Relaxed structures from a DFT study of the reaction AsH3(g) + Cl* → AsH2* + HCl(g) (exchange with a surface group; the two bonds swap partners) at a surface Ge atom next to Ge on Cl-covered Si(001)-2×1

They can include metastable forms and reference structures, such as a clean host or a free molecule. Learned potentials proposed many of the starting structures, and made any amorphous part.

A slab (AsCl16Ge2H35Si110), relaxed in r2SCAN+rVV10 with the first 64 atoms held:
164
Lattice="15.3748 0 0 0 15.3748 0 0 0 27.5" pbc="T T F"
H 1.922 0.789 6
H 5.766 0.789 6
H 9.609 0.789 6
H 13.453 0.789 6
H 1.922 3.055 6
H 5.766 3.055 6
H 9.609 3.055 6
H 13.453 3.055 6
H 1.922 4.633 6
H 5.766 4.633 6
H 9.609 4.633 6
H 13.453 4.633 6
H 1.922 6.899 6
H 5.766 6.899 6
H 9.609 6.899 6
H 13.453 6.899 6
H 1.922 8.476 6
H 5.766 8.476 6
H 9.609 8.476 6
H 13.453 8.476 6
H 1.922 10.742 6
H 5.766 10.742 6
H 9.609 10.742 6
H 13.453 10.742 6
H 1.922 12.32 6
H 5.766 12.32 6
H 9.609 12.32 6
H 13.453 12.32 6
H 1.922 14.586 6
H 5.766 14.586 6
H 9.609 14.586 6
H 13.453 14.586 6
Si 1.922 1.922 6.968
Si 5.766 1.922 6.968
Si 9.609 1.922 6.968
Si 13.453 1.922 6.968
Si 1.922 5.766 6.968
Si 5.766 5.766 6.968
Si 9.609 5.766 6.968
Si 13.453 5.766 6.968
Si 1.922 9.609 6.968
Si 5.766 9.609 6.968
Si 9.609 9.609 6.968
Si 13.453 9.609 6.968
Si 1.922 13.453 6.968
Si 5.766 13.453 6.968
Si 9.609 13.453 6.968
Si 13.453 13.453 6.968
Si 0 1.922 8.327
Si 3.844 1.922 8.327
Si 7.687 1.922 8.327
Si 11.531 1.922 8.327
Si 0 5.766 8.327
Si 3.844 5.766 8.327
Si 7.687 5.766 8.327
Si 11.531 5.766 8.327
Si 0 9.609 8.327
Si 3.844 9.609 8.327
Si 7.687 9.609 8.327
Si 11.531 9.609 8.327
Si 0 13.453 8.327
Si 3.844 13.453 8.327
Si 7.687 13.453 8.327
Si 11.531 13.453 8.327
Si 3.874 0 9.684
Si 7.656 0 9.684
Si 11.563 0 9.684
Si 15.345 0 9.684
Si 3.872 3.842 9.682
Si 7.657 3.843 9.684
Si 11.562 3.843 9.684
Si 15.346 3.843 9.682
Si 3.875 7.687 9.686
Si 7.659 7.687 9.688
Si 11.559 7.687 9.688
Si 15.343 7.687 9.686
Si 3.872 11.532 9.682
Si 7.657 11.532 9.684
Si 11.562 11.531 9.684
Si 15.346 11.532 9.682
Si 1.922 0 10.964
Si 9.609 0 10.962
Si 1.922 3.843 10.964
Si 9.609 3.843 10.965
Si 1.922 7.687 10.965
Si 9.609 7.687 10.977
Si 1.922 11.531 10.964
Si 9.609 11.532 10.964
Si 5.764 0 11.118
Si 13.454 0 11.118
Si 5.763 3.84 11.115
Si 13.456 3.839 11.114
Si 5.768 7.687 11.122
Si 13.45 7.687 11.122
Si 5.762 11.535 11.114
Si 13.456 11.535 11.114
Si 1.922 1.922 12.287
Si 9.609 1.92 12.285
Si 1.921 5.765 12.287
Si 9.609 5.76 12.297
Si 1.922 9.61 12.287
Si 9.609 9.616 12.296
Si 1.922 13.453 12.287
Si 9.609 13.454 12.286
Si 5.763 1.921 12.516
Si 13.455 1.921 12.516
Si 5.758 5.758 12.512
Si 13.46 5.758 12.512
Si 5.758 9.617 12.512
Si 13.46 9.617 12.512
Si 5.764 13.454 12.516
Si 13.455 13.454 12.516
Si 0.094 1.922 13.769
Si 3.75 1.922 13.769
Si 7.78 1.914 13.764
Si 11.439 1.914 13.765
Si 7.767 5.722 13.765
Si 11.451 5.722 13.764
Si 0.095 5.764 13.769
Si 3.748 5.764 13.769
Si 0.095 9.61 13.769
Si 3.749 9.61 13.769
Si 7.767 9.653 13.763
Si 11.451 9.654 13.763
Si 0.094 13.453 13.768
Si 3.75 13.453 13.769
Si 7.78 13.46 13.765
Si 11.439 13.46 13.765
Si 0.712 0 14.982
Si 3.131 0 14.982
Si 8.4 0 14.98
Si 10.818 0 14.981
Si 0.711 3.843 14.984
Si 3.131 3.843 14.984
Si 8.399 3.821 14.991
Si 10.82 3.821 14.992
Si 0.712 7.687 14.983
Si 3.131 7.687 14.982
Ge 8.357 7.688 14.999
Ge 10.86 7.688 14.997
Si 0.712 11.532 14.983
Si 3.131 11.532 14.983
Si 8.399 11.553 14.992
Si 10.819 11.553 14.992
Cl 0.008 0 16.916
Cl 3.835 0.001 16.916
Cl 7.694 -0.001 16.913
Cl 11.523 0.001 16.914
Cl 0.005 3.843 16.916
Cl 3.837 3.845 16.917
Cl 7.689 3.823 16.921
Cl 11.527 3.832 16.921
Cl 0.019 7.686 16.917
Cl 3.825 7.687 16.917
Cl 0.007 11.531 16.917
Cl 3.836 11.532 16.916
Cl 7.693 11.545 16.922
Cl 11.526 11.546 16.922
Cl 7.613 7.689 17.027
Cl 11.614 7.691 17.022
H 9.351 5.664 18.82
As 10.291 5.953 19.971
H 9.802 7.384 20.064
H 9.264 5.49 20.989

A slab (AsCl16Ge2H35Si110), relaxed in r2SCAN+rVV10 with the first 64 atoms held:
164
Lattice="15.3748 0 0 0 15.3748 0 0 0 27.5" pbc="T T F"
H 1.922 0.789 6
H 5.766 0.789 6
H 9.609 0.789 6
H 13.453 0.789 6
H 1.922 3.055 6
H 5.766 3.055 6
H 9.609 3.055 6
H 13.453 3.055 6
H 1.922 4.633 6
H 5.766 4.633 6
H 9.609 4.633 6
H 13.453 4.633 6
H 1.922 6.899 6
H 5.766 6.899 6
H 9.609 6.899 6
H 13.453 6.899 6
H 1.922 8.476 6
H 5.766 8.476 6
H 9.609 8.476 6
H 13.453 8.476 6
H 1.922 10.742 6
H 5.766 10.742 6
H 9.609 10.742 6
H 13.453 10.742 6
H 1.922 12.32 6
H 5.766 12.32 6
H 9.609 12.32 6
H 13.453 12.32 6
H 1.922 14.586 6
H 5.766 14.586 6
H 9.609 14.586 6
H 13.453 14.586 6
Si 1.922 1.922 6.968
Si 5.766 1.922 6.968
Si 9.609 1.922 6.968
Si 13.453 1.922 6.968
Si 1.922 5.766 6.968
Si 5.766 5.766 6.968
Si 9.609 5.766 6.968
Si 13.453 5.766 6.968
Si 1.922 9.609 6.968
Si 5.766 9.609 6.968
Si 9.609 9.609 6.968
Si 13.453 9.609 6.968
Si 1.922 13.453 6.968
Si 5.766 13.453 6.968
Si 9.609 13.453 6.968
Si 13.453 13.453 6.968
Si 0 1.922 8.327
Si 3.844 1.922 8.327
Si 7.687 1.922 8.327
Si 11.531 1.922 8.327
Si 0 5.766 8.327
Si 3.844 5.766 8.327
Si 7.687 5.766 8.327
Si 11.531 5.766 8.327
Si 0 9.609 8.327
Si 3.844 9.609 8.327
Si 7.687 9.609 8.327
Si 11.531 9.609 8.327
Si 0 13.453 8.327
Si 3.844 13.453 8.327
Si 7.687 13.453 8.327
Si 11.531 13.453 8.327
Si 3.874 0 9.684
Si 7.656 0 9.683
Si 11.563 0 9.683
Si 15.345 0 9.684
Si 3.872 3.843 9.682
Si 7.657 3.844 9.684
Si 11.562 3.843 9.684
Si 15.346 3.843 9.682
Si 3.876 7.687 9.686
Si 7.66 7.687 9.688
Si 11.559 7.687 9.688
Si 15.343 7.687 9.686
Si 3.872 11.532 9.682
Si 7.657 11.532 9.683
Si 11.562 11.531 9.683
Si 15.346 11.532 9.682
Si 1.922 0 10.964
Si 9.609 -0.001 10.96
Si 1.922 3.843 10.965
Si 9.609 3.844 10.965
Si 1.922 7.687 10.965
Si 9.609 7.687 10.977
Si 1.922 11.531 10.965
Si 9.609 11.532 10.963
Si 5.764 0 11.118
Si 13.454 0 11.118
Si 5.763 3.84 11.115
Si 13.456 3.84 11.115
Si 5.768 7.687 11.123
Si 13.45 7.687 11.122
Si 5.762 11.535 11.114
Si 13.456 11.535 11.114
Si 1.922 1.922 12.287
Si 9.609 1.919 12.283
Si 1.922 5.765 12.288
Si 9.609 5.759 12.299
Si 1.922 9.61 12.287
Si 9.609 9.616 12.294
Si 1.922 13.453 12.287
Si 9.609 13.454 12.285
Si 5.764 1.921 12.516
Si 13.455 1.921 12.515
Si 5.76 5.758 12.513
Si 13.459 5.758 12.513
Si 5.759 9.617 12.512
Si 13.46 9.617 12.512
Si 5.764 13.454 12.516
Si 13.455 13.454 12.516
Si 0.093 1.922 13.769
Si 3.75 1.922 13.769
Si 7.781 1.914 13.763
Si 11.438 1.914 13.763
Si 7.768 5.722 13.768
Si 11.45 5.723 13.767
Si 0.094 5.764 13.77
Si 3.749 5.764 13.77
Si 0.094 9.61 13.769
Si 3.749 9.611 13.77
Si 7.769 9.653 13.762
Si 11.45 9.653 13.762
Si 0.093 13.453 13.768
Si 3.75 13.453 13.768
Si 7.78 13.46 13.764
Si 11.439 13.46 13.764
Si 0.712 0 14.982
Si 3.131 0 14.982
Si 8.4 0 14.979
Si 10.818 0 14.979
Si 0.712 3.843 14.984
Si 3.131 3.843 14.984
Si 8.399 3.82 14.994
Si 10.82 3.82 14.993
Si 0.713 7.687 14.982
Si 3.131 7.687 14.982
Ge 8.355 7.69 15.002
Ge 10.862 7.69 15.003
Si 0.712 11.532 14.983
Si 3.131 11.532 14.984
Si 8.399 11.553 14.991
Si 10.819 11.553 14.991
Cl 0.008 -0.001 16.916
Cl 3.836 0.001 16.916
Cl 7.695 -0.002 16.913
Cl 11.524 -0.001 16.913
Cl 0.01 3.843 16.918
Cl 3.834 3.844 16.918
Cl 7.675 3.811 16.918
Cl 11.546 3.812 16.916
Cl 0.025 7.686 16.919
Cl 3.818 7.687 16.919
Cl 0.007 11.531 16.917
Cl 3.836 11.532 16.917
Cl 7.694 11.547 16.921
Cl 11.524 11.547 16.922
Cl 7.576 7.706 17.015
Cl 11.638 7.705 17.018
As 9.599 5.628 19.703
H 9.892 4.239 20.243
H 8.412 5.779 20.638
H 10.529 6.261 20.723

A slab (AsCl15Ge2H34Si110), relaxed in r2SCAN+rVV10 with the first 64 atoms held:
162
Lattice="15.3748 0 0 0 15.3748 0 0 0 27.5" pbc="T T F"
H 1.922 0.789 6
H 5.766 0.789 6
H 9.609 0.789 6
H 13.453 0.789 6
H 1.922 3.055 6
H 5.766 3.055 6
H 9.609 3.055 6
H 13.453 3.055 6
H 1.922 4.633 6
H 5.766 4.633 6
H 9.609 4.633 6
H 13.453 4.633 6
H 1.922 6.899 6
H 5.766 6.899 6
H 9.609 6.899 6
H 13.453 6.899 6
H 1.922 8.476 6
H 5.766 8.476 6
H 9.609 8.476 6
H 13.453 8.476 6
H 1.922 10.742 6
H 5.766 10.742 6
H 9.609 10.742 6
H 13.453 10.742 6
H 1.922 12.32 6
H 5.766 12.32 6
H 9.609 12.32 6
H 13.453 12.32 6
H 1.922 14.586 6
H 5.766 14.586 6
H 9.609 14.586 6
H 13.453 14.586 6
Si 1.922 1.922 6.968
Si 5.766 1.922 6.968
Si 9.609 1.922 6.968
Si 13.453 1.922 6.968
Si 1.922 5.766 6.968
Si 5.766 5.766 6.968
Si 9.609 5.766 6.968
Si 13.453 5.766 6.968
Si 1.922 9.609 6.968
Si 5.766 9.609 6.968
Si 9.609 9.609 6.968
Si 13.453 9.609 6.968
Si 1.922 13.453 6.968
Si 5.766 13.453 6.968
Si 9.609 13.453 6.968
Si 13.453 13.453 6.968
Si 0 1.922 8.327
Si 3.844 1.922 8.327
Si 7.687 1.922 8.327
Si 11.531 1.922 8.327
Si 0 5.766 8.327
Si 3.844 5.766 8.327
Si 7.687 5.766 8.327
Si 11.531 5.766 8.327
Si 0 9.609 8.327
Si 3.844 9.609 8.327
Si 7.687 9.609 8.327
Si 11.531 9.609 8.327
Si 0 13.453 8.327
Si 3.844 13.453 8.327
Si 7.687 13.453 8.327
Si 11.531 13.453 8.327
Si 3.873 0 9.682
Si 7.656 0 9.683
Si 11.563 0 9.683
Si 15.344 0 9.685
Si 3.875 3.844 9.684
Si 7.657 3.843 9.683
Si 11.56 3.844 9.684
Si 15.346 3.842 9.681
Si 3.876 7.687 9.686
Si 7.659 7.688 9.688
Si 11.558 7.687 9.687
Si 15.342 7.688 9.685
Si 3.875 11.531 9.684
Si 7.657 11.532 9.683
Si 11.56 11.531 9.684
Si 15.346 11.533 9.681
Si 1.922 0 10.965
Si 9.61 0 10.961
Si 1.922 3.843 10.963
Si 9.607 3.845 10.965
Si 1.921 7.687 10.964
Si 9.609 7.687 10.977
Si 1.922 11.531 10.964
Si 9.607 11.529 10.966
Si 5.763 0 11.115
Si 13.453 0 11.119
Si 5.767 3.845 11.119
Si 13.456 3.839 11.113
Si 5.768 7.687 11.123
Si 13.449 7.687 11.121
Si 5.767 11.53 11.119
Si 13.456 11.536 11.112
Si 1.922 1.922 12.287
Si 9.611 1.921 12.283
Si 1.919 5.765 12.285
Si 9.603 5.761 12.298
Si 1.921 9.61 12.286
Si 9.603 9.613 12.298
Si 1.922 13.453 12.287
Si 9.61 13.454 12.284
Si 5.762 1.92 12.512
Si 13.453 1.922 12.517
Si 5.771 5.764 12.52
Si 13.458 5.757 12.51
Si 5.77 9.611 12.521
Si 13.458 9.618 12.509
Si 5.762 13.454 12.513
Si 13.453 13.453 12.515
Si 0.093 1.921 13.768
Si 3.751 1.923 13.768
Si 7.778 1.912 13.756
Si 11.437 1.916 13.77
Si 11.448 5.722 13.757
Si 0.092 5.764 13.77
Si 3.751 5.764 13.76
Si 7.778 5.762 13.785
Si 0.092 9.611 13.768
Si 3.752 9.611 13.764
Si 7.778 9.613 13.785
Si 11.448 9.653 13.755
Si 0.092 13.453 13.766
Si 3.751 13.453 13.77
Si 7.777 13.461 13.76
Si 11.437 13.458 13.767
Si 0.71 -0.001 14.98
Si 3.13 0.002 14.982
Si 8.399 0 14.978
Si 10.817 -0.001 14.98
Si 0.712 3.843 14.984
Si 3.132 3.847 14.979
Si 8.388 3.828 14.969
Si 10.809 3.827 14.991
Si 0.712 7.688 14.981
Si 3.128 7.686 14.967
Ge 10.842 7.688 14.976
Si 0.71 11.532 14.981
Si 3.129 11.53 14.982
Si 8.391 11.544 14.972
Si 10.811 11.549 14.988
Ge 8.343 7.687 15.111
Cl 3.83 0.006 16.918
Cl 7.691 -0.001 16.911
Cl 11.519 0 16.916
Cl 0.007 3.841 16.918
Cl 7.657 3.809 16.901
Cl 11.487 3.848 16.934
Cl 3.837 3.858 16.914
Cl 0.047 7.687 16.926
Cl 3.824 7.684 16.906
Cl 0.005 11.533 16.915
Cl 3.828 11.529 16.919
Cl 7.662 11.544 16.905
Cl 11.503 11.539 16.926
Cl 0.005 15.372 16.914
Cl 11.689 7.691 16.975
As 7.641 7.663 17.443
H 8.659 6.574 17.733
H 8.664 8.741 17.761
